Relaxed crystal structures

MnThSe3 (Cmcm), relaxed in r2SCAN:
{"group": "Cmcm", "cell": {"a": 4.054, "b": 12.796, "c": 9.351}, "sites": [["Th", "4c", 0, 0.2506, 0.25], ["Mn", "4a", 0, 0, 0], ["Se", "4c", 0, 0.9172, 0.25], ["Se", "8f", 0, 0.6436, 0.059]]}

MnThN2 (P4/mmm), relaxed in r2SCAN:
{"group": "P4/mmm", "cell": {"a": 3.895, "c": 3.442}, "sites": [["Th", "1d", 0.5, 0.5, 0.5], ["Mn", "1a", 0, 0, 0], ["N", "2f", 0, 0.5, 0]]}

Mn2Th3N6 (I4/mmm), relaxed in r2SCAN:
{"group": "I4/mmm", "cell": {"a": 3.993, "c": 19.397}, "sites": [["Th", "2b", 0, 0, 0.5], ["Th", "4e", 0, 0, 0.3123], ["Mn", "4e", 0, 0, 0.0849], ["N", "8g", 0, 0.5, 0.0815], ["N", "4d", 0, 0.5, 0.25]]}

Th6Mn23 (Fm-3m), relaxed in r2SCAN:
{"group": "Fm-3m", "cell": {"a": 12.859}, "sites": [["Th", "24e", 0.2, 0, 0], ["Mn", "4b", 0.5, 0.5, 0.5], ["Mn", "24d", 0, 0.25, 0.25], ["Mn", "32f", 0.3798, 0.3798, 0.3798], ["Mn", "32f", 0.1774, 0.1774, 0.1774]]}

ThMnNi4 (P-6m2), relaxed in r2SCAN:
{"group": "P-6m2", "cell": {"a": 5.021, "c": 3.953}, "sites": [["Th", "1a", 0, 0, 0], ["Mn", "1c", "1/3", "2/3", 0], ["Ni", "1e", "2/3", "1/3", 0], ["Ni", "3k", 0.5032, 0.4968, 0.5]]}

ThMnNi4 (P63mc), relaxed in r2SCAN:
{"group": "P6_3mc", "cell": {"a": 4.959, "c": 8.073}, "sites": [["Th", "2b", "1/3", "2/3", 0.0625], ["Mn", "2b", "1/3", "2/3", 0.4391], ["Ni", "2a", 0, 0, -0.0138], ["Ni", "6c", 0.8337, 0.1663, 0.2439]]}

ThMnCo4 (P63/mmc), relaxed in r2SCAN:
{"group": "P6_3/mmc", "cell": {"a": 5.083, "c": 7.883}, "sites": [["Th", "2b", 0, 0, 0.25], ["Mn", "2c", "1/3", "2/3", 0.25], ["Co", "2d", "1/3", "2/3", 0.75], ["Co", "6g", 0.5, 0, 0]]}

ThMnCo4 (P63mc), relaxed in r2SCAN:
{"group": "P6_3mc", "cell": {"a": 4.893, "c": 8.524}, "sites": [["Th", "2b", "1/3", "2/3", 0.0625], ["Mn", "2b", "1/3", "2/3", 0.4243], ["Co", "2a", 0, 0, -0.0006], ["Co", "6c", 0.8341, 0.1659, 0.2543]]}

ThMnNi4 (Pmma), relaxed in r2SCAN:
{"group": "Pmma", "cell": {"a": 8.691, "b": 4.053, "c": 4.928}, "sites": [["Th", "2f", 0.25, 0.5, 0.2636], ["Mn", "2a", 0, 0, 0], ["Ni", "2c", 0, 0, 0.5], ["Ni", "2e", 0.25, 0, 0.7564], ["Ni", "4j", 0.0822, 0.5, 0.7441]]}

ThMnNi4 (P-62m), relaxed in r2SCAN:
{"group": "P-62m", "cell": {"a": 8.675, "c": 4.031}, "sites": [["Th", "1a", 0, 0, 0], ["Th", "2d", "1/3", "2/3", 0.5], ["Mn", "3g", 0.299, 0, 0.5], ["Ni", "3f", 0.497, 0, 0], ["Ni", "3g", 0.6877, 0, 0.5], ["Ni", "6j", 0.1746, 0.8126, 0]]}
